Relaxed point defects in GeMn2Pt5 (Cmmm)

Each is one defect in a periodic cell, named by the atoms that it adds and removes. Nearby atoms may have rearranged, and its site needn't be the most stable one. Unless it was free, the lattice is the bulk crystal's, which may come from another functional.

One Mn vacancy (Ge8Mn15Pt40, net moment 4.9 μB), relaxed in r2SCAN:
63
Lattice="0 7.3447 7.9319 8.2227 -7.3447 0 16.4454 -14.6893 -15.8638" pbc="T T T"
Ge 20.559 -18.362 -15.856
Pt 18.503 -16.509 -15.835
Pt 20.528 -16.728 -13.881
Pt 16.438 -13.06 -13.881
Ge 16.615 -14.689 -11.96
Ge 20.559 -18.362 -11.906
Pt 18.503 -16.509 -11.927
Pt 22.601 -16.524 -11.9
Pt 14.387 -12.848 -11.897
Mn 18.739 -14.689 -9.925
Mn 22.366 -14.689 -9.927
Pt 16.435 -13.098 -9.934
Mn 14.616 -11.017 -9.915
Mn 18.27 -11.017 -9.915
Pt 12.328 -9.409 -9.92
Pt 18.495 -12.86 -7.936
Ge 12.336 -11.017 -7.924
Pt 16.444 -11.02 -7.932
Pt 10.272 -9.174 -7.936
Pt 14.387 -9.186 -7.933
Pt 12.339 -7.345 -7.931
Pt 20.553 -12.642 -5.949
Mn 14.598 -11.021 -5.949
Mn 18.281 -11.013 -5.949
Pt 12.331 -9.392 -5.949
Pt 16.438 -8.974 -5.949
Mn 10.493 -7.345 -5.949
Mn 14.199 -7.345 -5.949
Pt 8.216 -5.737 -5.949
Ge 12.336 -11.017 -3.974
Pt 10.272 -9.174 -3.962
Pt 14.387 -9.186 -3.965
Pt 12.339 -7.345 -3.967
Pt 10.272 -5.516 -3.962
Pt 8.222 -3.675 -3.966
Pt 16.435 -8.936 -2.002
Mn 10.516 -7.345 -1.973
Mn 14.143 -7.345 -1.971
Pt 8.212 -5.753 -1.964
Pt 12.328 -5.28 -1.978
Mn 6.393 -3.672 -1.983
Mn 10.047 -3.672 -1.983
Pt 4.105 -2.065 -1.978
Ge 16.442 -7.345 -0.01
Pt 6.164 -5.503 -0.001
Pt 10.281 -5.525 0.029
Pt 14.378 -5.51 0.003
Pt 8.222 -3.669 0
Pt 6.156 -1.834 0.003
Pt 4.08 0 0.048
Ge 0.169 0 0.062
Pt 12.306 -5.306 1.983
Mn 6.375 -3.668 1.983
Mn 10.059 -3.676 1.983
Pt 8.216 -1.607 1.983
Mn 5.936 0 1.983
Pt 4.08 0 3.918
Pt 2.058 1.82 3.937
Pt 8.222 -3.669 3.966
Ge 8.219 0 3.976
Pt 6.156 1.834 3.963
Pt 4.105 2.065 5.944
Pt 8.212 -1.591 5.968

One Pt vacancy (Ge8Mn16Pt39), relaxed in r2SCAN:
63
Lattice="0 7.3447 7.9319 8.2227 -7.3447 0 16.4454 -14.6893 -15.8638" pbc="T T T"
Pt 20.535 -16.723 -13.904
Pt 16.442 -13.105 -13.918
Pt 18.501 -16.526 -11.898
Ge 16.453 -14.694 -11.886
Pt 14.39 -12.853 -11.898
Mn 18.724 -14.699 -9.913
Mn 22.375 -14.7 -9.931
Pt 16.453 -13.074 -9.922
Mn 14.627 -11.006 -9.931
Mn 18.278 -11.007 -9.913
Pt 12.333 -9.413 -9.937
Pt 18.501 -12.853 -7.932
Pt 22.596 -12.858 -7.932
Pt 14.405 -12.848 -7.932
Ge 12.372 -11.003 -7.932
Pt 16.455 -11.005 -7.932
Pt 14.39 -9.181 -7.932
Pt 12.324 -7.357 -7.932
Ge 16.408 -7.359 -7.932
Mn 18.278 -11.007 -5.951
Mn 10.501 -7.355 -5.951
Pt 20.55 -12.633 -5.941
Mn 14.627 -11.006 -5.933
Pt 12.333 -9.413 -5.926
Pt 16.446 -8.949 -5.926
Mn 14.152 -7.355 -5.933
Pt 8.23 -5.729 -5.941
Ge 20.549 -11.012 -3.978
Pt 10.278 -9.181 -3.966
Ge 8.23 -7.349 -3.978
Pt 6.167 -5.509 -3.966
Pt 14.39 -9.181 -3.939
Pt 12.327 -7.337 -3.936
Pt 10.278 -5.509 -3.943
Pt 8.23 -3.68 -3.936
Pt 16.467 -8.984 -1.96
Mn 14.178 -7.34 -1.976
Mn 6.379 -3.677 -1.976
Pt 4.09 -2.034 -1.959
Mn 10.491 -7.26 -1.916
Pt 8.219 -5.76 -1.946
Pt 12.337 -5.257 -1.946
Mn 10.066 -3.758 -1.915
Pt 12.323 -7.279 0
Ge 4.111 -3.671 0
Pt 8.234 -3.738 0
Pt 10.305 -1.904 0
Pt 2.029 -1.769 0
Pt 6.167 -1.836 0
Ge 8.223 -0.002 0
Pt 12.337 -5.257 1.946
Mn 10.066 -3.758 1.915
Mn 2.268 0.085 1.916
Mn 6.379 -3.677 1.976
Pt 8.244 -1.639 1.96
Mn 5.955 0.005 1.976
Pt 8.23 -3.68 3.936
Pt 6.167 -1.836 3.939
Pt 4.104 0.008 3.936
Pt 2.056 1.836 3.943
Ge 4.104 3.677 3.978
Pt 8.223 -1.604 5.926
Pt 4.104 2.056 5.941

One Ge vacancy (Ge7Mn16Pt40), relaxed in r2SCAN:
63
Lattice="0 7.3447 7.9319 8.2227 -7.3447 0 16.4454 -14.6893 -15.8638" pbc="T T T"
Pt 20.562 -16.745 -13.876
Pt 16.445 -13.052 -13.942
Ge 16.445 -14.689 -12.002
Pt 18.495 -16.51 -11.926
Pt 22.619 -16.51 -11.87
Ge 12.334 -11.017 -11.898
Mn 18.728 -14.689 -9.927
Pt 16.445 -13.107 -9.944
Mn 14.619 -11.036 -9.922
Mn 18.272 -11.036 -9.922
Pt 12.329 -9.4 -9.92
Mn 22.473 -14.689 -9.833
Pt 18.494 -12.883 -7.932
Ge 12.334 -11.017 -7.932
Pt 16.445 -11.035 -7.932
Pt 10.272 -9.151 -7.932
Pt 14.389 -9.238 -7.932
Pt 18.502 -9.238 -7.932
Ge 8.223 -7.345 -7.932
Pt 12.366 -7.345 -7.932
Pt 16.445 -8.982 -6.01
Mn 14.25 -7.345 -6.031
Pt 20.552 -12.634 -5.944
Mn 14.619 -11.036 -5.942
Mn 18.272 -11.036 -5.942
Pt 12.329 -9.4 -5.944
Mn 10.505 -7.345 -5.937
Pt 8.223 -5.762 -5.92
Pt 14.396 -9.165 -3.994
Pt 12.334 -7.345 -3.966
Pt 14.396 -5.524 -3.994
Ge 4.111 -3.672 -3.966
Pt 8.223 -3.672 -3.966
Pt 10.272 -9.165 -3.938
Ge 8.223 -7.345 -3.862
Pt 10.272 -5.524 -3.938
Pt 16.445 -8.927 -2.012
Mn 14.163 -7.345 -1.995
Pt 12.339 -5.289 -1.988
Mn 6.396 -3.653 -1.99
Mn 10.049 -3.653 -1.99
Pt 4.116 -2.055 -1.988
Mn 10.418 -7.345 -1.901
Pt 8.223 -5.707 -1.922
Pt 6.166 -5.451 0
Pt 10.279 -5.451 0
Pt 14.396 -5.539 0
Ge 4.111 -3.672 0
Pt 8.223 -3.654 0
Pt 6.174 -1.806 0
Pt 4.08 0 0
Mn 2.196 0 1.901
Pt 12.339 -5.289 1.988
Mn 6.396 -3.653 1.99
Mn 10.049 -3.653 1.99
Pt 8.223 -1.583 2.012
Mn 5.94 0 1.995
Pt 2.049 1.82 3.938
Pt 4.111 0 3.966
Pt 6.174 1.82 3.994
Pt 0 3.672 3.966
Pt 4.106 2.055 5.944
Pt 8.223 -1.637 6.01
